Relaxed structures from a DFT study of the reaction Ru(PhEt)(chd)* → Ru(cyclo[C(CHCH3)CHCHCHCHCH])(chd)* + H* on Ru(0001) precovered with 5.0 H per nm²

They can include metastable forms and reference structures, such as a clean host or a free molecule. Learned potentials proposed many of the starting structures, and made any amorphous part.

A slab (H8Ru100), relaxed in rev-vdW-DF2 with the first 50 atoms held:
108
Lattice="13.5531 0 0 -6.7765 11.7373 0 0 0 27.5" pbc="T T F"
Ru 0 1.565 6
Ru 2.711 1.565 6
Ru 5.421 1.565 6
Ru 8.132 1.565 6
Ru 10.842 1.565 6
Ru -1.355 3.912 6
Ru 1.355 3.912 6
Ru 4.066 3.912 6
Ru 6.777 3.912 6
Ru 9.487 3.912 6
Ru -2.711 6.26 6
Ru 0 6.26 6
Ru 2.711 6.26 6
Ru 5.421 6.26 6
Ru 8.132 6.26 6
Ru -4.066 8.607 6
Ru -1.355 8.607 6
Ru 1.355 8.607 6
Ru 4.066 8.607 6
Ru 6.776 8.607 6
Ru -5.421 10.955 6
Ru -2.711 10.955 6
Ru 0 10.955 6
Ru 2.711 10.955 6
Ru 5.421 10.955 6
Ru 1.355 0.782 8.138
Ru 4.066 0.782 8.138
Ru 6.777 0.782 8.138
Ru 9.487 0.782 8.138
Ru 12.198 0.782 8.138
Ru 0 3.13 8.138
Ru 2.711 3.13 8.138
Ru 5.421 3.13 8.138
Ru 8.132 3.13 8.138
Ru 10.843 3.13 8.138
Ru -1.355 5.477 8.138
Ru 1.355 5.477 8.138
Ru 4.066 5.477 8.138
Ru 6.777 5.477 8.138
Ru 9.487 5.477 8.138
Ru -2.711 7.825 8.138
Ru 0 7.825 8.138
Ru 2.711 7.825 8.138
Ru 5.421 7.825 8.138
Ru 8.132 7.825 8.138
Ru -4.066 10.172 8.138
Ru -1.355 10.172 8.138
Ru 1.355 10.172 8.138
Ru 4.066 10.172 8.138
Ru 6.777 10.172 8.138
Ru -0.002 1.568 10.259
Ru 2.709 1.566 10.283
Ru 5.425 1.565 10.271
Ru 8.126 1.569 10.269
Ru 10.845 1.565 10.276
Ru -1.353 3.914 10.275
Ru 1.353 3.915 10.265
Ru 4.061 3.914 10.278
Ru 6.781 3.915 10.275
Ru 9.492 3.91 10.255
Ru -2.709 6.259 10.278
Ru 0.002 6.254 10.266
Ru 2.706 6.266 10.262
Ru 5.423 6.253 10.264
Ru 8.136 6.262 10.267
Ru -4.064 8.6 10.266
Ru -1.351 8.611 10.271
Ru 1.357 8.607 10.277
Ru 4.067 8.605 10.268
Ru 6.774 8.611 10.265
Ru 0.001 10.95 10.268
Ru -5.417 10.955 10.268
Ru -2.714 10.956 10.264
Ru 2.713 10.957 10.264
Ru 5.422 10.954 10.28
Ru 9.479 0.792 12.349
Ru 0.003 3.132 12.33
Ru 10.848 3.139 12.333
Ru -1.344 5.47 12.334
Ru 1.361 5.477 12.329
Ru 4.049 5.508 12.35
Ru 9.484 5.458 12.349
Ru 2.712 7.814 12.337
Ru 5.428 7.814 12.347
Ru 8.123 7.83 12.348
Ru -4.065 10.16 12.348
Ru -1.36 10.183 12.35
Ru 1.323 0.778 12.351
Ru 4.062 0.767 12.375
Ru 6.799 0.762 12.352
Ru 12.212 0.805 12.355
Ru 2.679 3.145 12.355
Ru 5.421 3.135 12.405
Ru 8.166 3.127 12.352
Ru 6.785 5.5 12.352
Ru -2.699 7.826 12.352
Ru 0.004 7.805 12.351
Ru 1.364 10.173 12.354
Ru 4.053 10.16 12.375
Ru 6.798 10.166 12.352
H 10.82 0.014 13.416
H 4.064 2.349 13.42
H 6.801 2.34 13.417
H 5.416 4.718 13.42
H 9.49 7.034 13.415
H -0.005 9.384 13.419
H 5.422 9.366 13.423
H -4.068 11.713 13.424
